Relaxed structures from a DFT study of CH3CCHCCH adsorbed on Mo(321)

They can include metastable forms and reference structures, such as a clean host or a free molecule. Learned potentials proposed many of the starting structures, and made any amorphous part.

A slab (C5H5Mo66), relaxed in rev-vdW-DF2 with the first 30 atoms held:
76
Lattice="9.9571 0 0 -1.9914 11.1768 0 0 0 25" pbc="T T F"
Mo 0 0 6
Mo 7.966 1.863 6
Mo 5.974 3.726 6
Mo 3.983 5.588 6
Mo 1.991 7.451 6
Mo 0 9.314 6
Mo 2.987 0.532 6.841
Mo 0.996 2.395 6.841
Mo 8.961 4.258 6.841
Mo 6.97 6.121 6.841
Mo 4.978 7.983 6.841
Mo 2.987 9.846 6.841
Mo 5.974 1.065 7.683
Mo 3.983 2.927 7.683
Mo 1.991 4.79 7.683
Mo 0 6.653 7.683
Mo 7.966 8.516 7.683
Mo 5.974 10.379 7.683
Mo 8.961 1.597 8.525
Mo 6.97 3.46 8.525
Mo 4.978 5.322 8.525
Mo 2.987 7.185 8.525
Mo 0.996 9.048 8.525
Mo -0.996 10.911 8.525
Mo 3.983 0.266 9.366
Mo 1.991 2.129 9.366
Mo 0 3.992 9.366
Mo 7.966 5.854 9.366
Mo 5.974 7.717 9.366
Mo 3.983 9.58 9.366
Mo 6.987 0.79 10.216
Mo 4.989 2.65 10.202
Mo 3.003 4.526 10.222
Mo 1.015 6.379 10.206
Mo -0.97 8.24 10.225
Mo 6.994 10.113 10.205
Mo 0.042 1.305 11.072
Mo 7.992 3.161 11.053
Mo 6.014 5.037 11.069
Mo 4.024 6.893 11.074
Mo 2.035 8.751 11.078
Mo 0.05 10.619 11.075
Mo 3.006 1.851 11.927
Mo 1.003 3.718 11.859
Mo -0.962 5.566 11.91
Mo 7.022 7.444 11.882
Mo 5.016 9.277 11.913
Mo 3.017 11.164 11.911
Mo 4.012 4.223 12.741
Mo 7.985 0.511 12.761
Mo 5.987 2.385 12.78
Mo 1.96 6.122 12.8
Mo 0.023 7.983 12.771
Mo 7.987 9.839 12.766
Mo 0.97 1.07 13.495
Mo 8.956 2.928 13.48
Mo 6.975 4.79 13.462
Mo 2.98 8.54 13.534
Mo 0.979 10.375 13.481
Mo 4.947 6.623 13.551
Mo 7.901 7.181 14.205
Mo 5.984 9.027 14.223
Mo 3.982 10.906 14.222
Mo 3.984 1.648 14.318
Mo 1.908 3.464 14.28
Mo -0.087 5.269 14.256
C 3.455 5.278 14.671
C 3.05 6.683 14.712
H 2.725 7.059 15.701
C 3.546 3.041 15.837
C 3.34 4.435 15.851
H 3.007 4.927 16.782
H 3.465 1.159 16.948
C 3.45 2.252 17.127
H 2.516 2.462 17.677
H 4.304 2.485 17.784

A slab (C5H5Mo66), relaxed in rev-vdW-DF2 with the first 30 atoms held:
76
Lattice="9.9571 0 0 -1.9914 11.1768 0 0 0 25" pbc="T T F"
Mo 0 0 6
Mo 7.966 1.863 6
Mo 5.974 3.726 6
Mo 3.983 5.588 6
Mo 1.991 7.451 6
Mo 0 9.314 6
Mo 2.987 0.532 6.841
Mo 0.996 2.395 6.841
Mo 8.961 4.258 6.841
Mo 6.97 6.121 6.841
Mo 4.978 7.983 6.841
Mo 2.987 9.846 6.841
Mo 5.974 1.065 7.683
Mo 3.983 2.927 7.683
Mo 1.991 4.79 7.683
Mo 0 6.653 7.683
Mo 7.966 8.516 7.683
Mo 5.974 10.379 7.683
Mo 8.961 1.597 8.525
Mo 6.97 3.46 8.525
Mo 4.978 5.322 8.525
Mo 2.987 7.185 8.525
Mo 0.996 9.048 8.525
Mo -0.996 10.911 8.525
Mo 3.983 0.266 9.366
Mo 1.991 2.129 9.366
Mo 0 3.992 9.366
Mo 7.966 5.854 9.366
Mo 5.974 7.717 9.366
Mo 3.983 9.58 9.366
Mo 6.989 0.79 10.206
Mo 5.005 2.651 10.225
Mo 3.011 4.525 10.205
Mo 1.012 6.378 10.216
Mo -0.985 8.238 10.202
Mo 6.986 10.114 10.223
Mo 0.041 1.304 11.074
Mo 8.01 3.163 11.078
Mo 6.024 5.031 11.075
Mo 4.025 6.893 11.072
Mo 2.018 8.749 11.053
Mo 0.04 10.625 11.069
Mo 3.04 1.856 11.882
Mo 1.034 3.689 11.913
Mo -0.966 5.575 11.912
Mo 6.989 7.439 11.927
Mo 4.985 9.306 11.859
Mo 3.02 11.155 11.91
Mo 7.995 9.812 12.742
Mo 7.934 0.533 12.8
Mo 5.997 2.394 12.771
Mo 4.004 4.25 12.766
Mo 2.01 6.099 12.761
Mo 0.012 7.973 12.78
Mo 8.954 2.951 13.534
Mo 6.953 4.786 13.482
Mo 4.953 6.658 13.495
Mo 2.982 8.516 13.48
Mo 1.001 10.379 13.462
Mo 0.964 1.035 13.551
Mo 3.918 1.593 14.205
Mo 2.002 3.439 14.223
Mo -0.001 5.317 14.221
Mo 7.967 7.237 14.318
Mo 5.89 9.052 14.28
Mo 3.896 10.858 14.256
C 9.024 1.094 14.712
C 7.438 10.866 14.671
H 8.7 1.47 15.701
C 7.526 8.628 15.838
C 7.322 10.024 15.851
H 6.988 10.515 16.782
H 7.442 6.751 16.957
C 7.429 7.845 17.131
H 6.496 8.059 17.68
H 8.283 8.081 17.787

A slab (C5H5Mo66), relaxed in rev-vdW-DF2 with the first 30 atoms held:
76
Lattice="9.9571 0 0 -1.9914 11.1768 0 0 0 25" pbc="T T F"
Mo 0 0 6
Mo 7.966 1.863 6
Mo 5.974 3.726 6
Mo 3.983 5.588 6
Mo 1.991 7.451 6
Mo 0 9.314 6
Mo 2.987 0.532 6.841
Mo 0.996 2.395 6.841
Mo 8.961 4.258 6.841
Mo 6.97 6.121 6.841
Mo 4.978 7.983 6.841
Mo 2.987 9.846 6.841
Mo 5.974 1.065 7.683
Mo 3.983 2.927 7.683
Mo 1.991 4.79 7.683
Mo 0 6.653 7.683
Mo 7.966 8.516 7.683
Mo 5.974 10.379 7.683
Mo 8.961 1.597 8.525
Mo 6.97 3.46 8.525
Mo 4.978 5.322 8.525
Mo 2.987 7.185 8.525
Mo 0.996 9.048 8.525
Mo -0.996 10.911 8.525
Mo 3.983 0.266 9.366
Mo 1.991 2.129 9.366
Mo 0 3.992 9.366
Mo 7.966 5.854 9.366
Mo 5.974 7.717 9.366
Mo 3.983 9.58 9.366
Mo 6.991 0.789 10.21
Mo 4.996 2.658 10.219
Mo 3 4.516 10.22
Mo 1.019 6.373 10.221
Mo -0.971 8.238 10.215
Mo 6.987 10.095 10.211
Mo 5.991 5.038 11.037
Mo 0.035 1.313 11.062
Mo 7.994 3.177 11.078
Mo 4.017 6.878 11.061
Mo 2.043 8.758 11.07
Mo 0.041 10.618 11.066
Mo 3.021 1.829 11.903
Mo 1.029 3.714 11.924
Mo -0.958 5.575 11.915
Mo 7.001 7.424 11.919
Mo 5.014 9.271 11.91
Mo 3.026 11.15 11.892
Mo 7.992 0.531 12.756
Mo 5.976 2.372 12.754
Mo 4.015 4.241 12.755
Mo 2.059 6.123 12.79
Mo 0.08 7.969 12.77
Mo 7.983 9.854 12.761
Mo 0.98 1.082 13.491
Mo 8.967 2.906 13.545
Mo 6.91 4.766 13.535
Mo 2.998 8.539 13.483
Mo 0.961 10.397 13.497
Mo 5.02 6.671 13.61
Mo 3.957 1.545 14.223
Mo 1.993 3.435 14.2
Mo 8.05 7.296 14.243
Mo 3.954 10.909 14.197
Mo -0.125 5.293 14.285
Mo 6.002 9.079 14.291
C 8.242 4.029 15.278
C 7.828 5.41 15.36
C 6.092 7.287 15.507
C 6.45 5.856 15.653
H 7.964 3.346 16.1
H 5.877 5.271 16.394
H 5.245 9.065 16.51
C 5.542 8.001 16.726
H 4.618 7.525 17.099
H 6.289 8.045 17.537

A slab (C5H5Mo66), relaxed in rev-vdW-DF2 with the first 30 atoms held:
76
Lattice="9.9571 0 0 -1.9914 11.1768 0 0 0 25" pbc="T T F"
Mo 0 0 6
Mo 7.966 1.863 6
Mo 5.974 3.726 6
Mo 3.983 5.588 6
Mo 1.991 7.451 6
Mo 0 9.314 6
Mo 2.987 0.532 6.841
Mo 0.996 2.395 6.841
Mo 8.961 4.258 6.841
Mo 6.97 6.121 6.841
Mo 4.978 7.983 6.841
Mo 2.987 9.846 6.841
Mo 5.974 1.065 7.683
Mo 3.983 2.927 7.683
Mo 1.991 4.79 7.683
Mo 0 6.653 7.683
Mo 7.966 8.516 7.683
Mo 5.974 10.379 7.683
Mo 8.961 1.597 8.525
Mo 6.97 3.46 8.525
Mo 4.978 5.322 8.525
Mo 2.987 7.185 8.525
Mo 0.996 9.048 8.525
Mo -0.996 10.911 8.525
Mo 3.983 0.266 9.366
Mo 1.991 2.129 9.366
Mo 0 3.992 9.366
Mo 7.966 5.854 9.366
Mo 5.974 7.717 9.366
Mo 3.983 9.58 9.366
Mo 6.992 0.798 10.2
Mo 4.987 2.659 10.224
Mo 3.011 4.515 10.218
Mo 1.021 6.376 10.219
Mo -0.977 8.238 10.21
Mo 6.992 10.11 10.207
Mo 0.04 1.32 11.079
Mo 8.001 3.187 11.086
Mo 6.008 5.036 11.054
Mo 4.023 6.889 11.07
Mo 2.028 8.755 11.063
Mo 0.039 10.618 11.068
Mo 3.015 1.84 11.91
Mo 1.037 3.718 11.905
Mo -0.946 5.558 11.913
Mo 7.009 7.433 11.9
Mo 5.021 9.303 11.892
Mo 3.019 11.133 11.891
Mo 6.017 2.352 12.737
Mo 7.987 0.533 12.765
Mo 4.024 4.282 12.824
Mo 2.019 6.109 12.783
Mo 0.025 7.969 12.761
Mo 7.984 9.848 12.756
Mo 0.995 1.078 13.495
Mo 4.96 6.753 13.484
Mo 2.948 8.555 13.494
Mo 0.961 10.352 13.497
Mo 8.903 2.905 13.589
Mo 6.948 4.872 13.562
Mo 4.033 1.546 14.224
Mo 1.966 3.482 14.239
Mo -0.005 5.304 14.245
Mo 7.933 7.235 14.217
Mo 5.962 9.059 14.227
Mo 3.951 10.862 14.232
C 5.424 3.368 14.647
C 4.016 3.606 15.014
C 7.872 3.652 15.35
C 6.475 3.797 15.555
H 3.879 4.14 15.974
H -0.265 4.563 16.313
C 8.708 4.072 16.549
H 6.136 4.315 16.469
H 9.024 3.172 17.104
H 8.17 4.745 17.239

A slab (C5H5Mo66), relaxed in rev-vdW-DF2 with the first 30 atoms held:
76
Lattice="9.9571 0 0 -1.9914 11.1768 0 0 0 25" pbc="T T F"
Mo 0 0 6
Mo 7.966 1.863 6
Mo 5.974 3.726 6
Mo 3.983 5.588 6
Mo 1.991 7.451 6
Mo 0 9.314 6
Mo 2.987 0.532 6.841
Mo 0.996 2.395 6.841
Mo 8.961 4.258 6.841
Mo 6.97 6.121 6.841
Mo 4.978 7.983 6.841
Mo 2.987 9.846 6.841
Mo 5.974 1.065 7.683
Mo 3.983 2.927 7.683
Mo 1.991 4.79 7.683
Mo 0 6.653 7.683
Mo 7.966 8.516 7.683
Mo 5.974 10.379 7.683
Mo 8.961 1.597 8.525
Mo 6.97 3.46 8.525
Mo 4.978 5.322 8.525
Mo 2.987 7.185 8.525
Mo 0.996 9.048 8.525
Mo -0.996 10.911 8.525
Mo 3.983 0.266 9.366
Mo 1.991 2.129 9.366
Mo 0 3.992 9.366
Mo 7.966 5.854 9.366
Mo 5.974 7.717 9.366
Mo 3.983 9.58 9.366
Mo 6.996 0.783 10.217
Mo 5.001 2.65 10.216
Mo 3.003 4.516 10.211
Mo 1.014 6.385 10.201
Mo -0.98 8.253 10.221
Mo 6.99 10.11 10.211
Mo 0.039 1.306 11.079
Mo 7.998 3.156 11.069
Mo 6.007 5.027 11.069
Mo 4.017 6.891 11.067
Mo 2.033 8.773 11.064
Mo 0.05 10.626 11.071
Mo 3.025 1.841 11.916
Mo 1.034 3.721 11.894
Mo -0.975 5.559 11.901
Mo 6.996 7.442 11.909
Mo 5.012 9.297 11.903
Mo 3.037 11.17 11.902
Mo 0.072 7.924 12.746
Mo 5.978 2.386 12.776
Mo 3.991 4.251 12.759
Mo 2.001 6.106 12.763
Mo 8.043 9.891 12.798
Mo 7.966 0.516 12.854
Mo 0.938 1.197 13.525
Mo 8.911 2.992 13.487
Mo 6.919 4.811 13.496
Mo 4.959 6.61 13.512
Mo 2.987 8.535 13.481
Mo 0.963 10.387 13.531
Mo 3.934 1.567 14.222
Mo 1.961 3.471 14.233
Mo -0.051 5.278 14.225
Mo 7.992 7.256 14.24
Mo 5.815 8.922 14.28
Mo 3.935 10.868 14.294
C -0.644 9.085 14.526
C 7.918 9.366 14.886
C 7.48 10.78 14.892
C 6.014 11.071 15.029
H 0.126 9.504 15.272
H 0.217 0.304 15.447
C 7.562 0.598 16.297
H 6.459 0.804 16.325
H 8.031 1.597 16.389
H 5.801 11.175 17.193
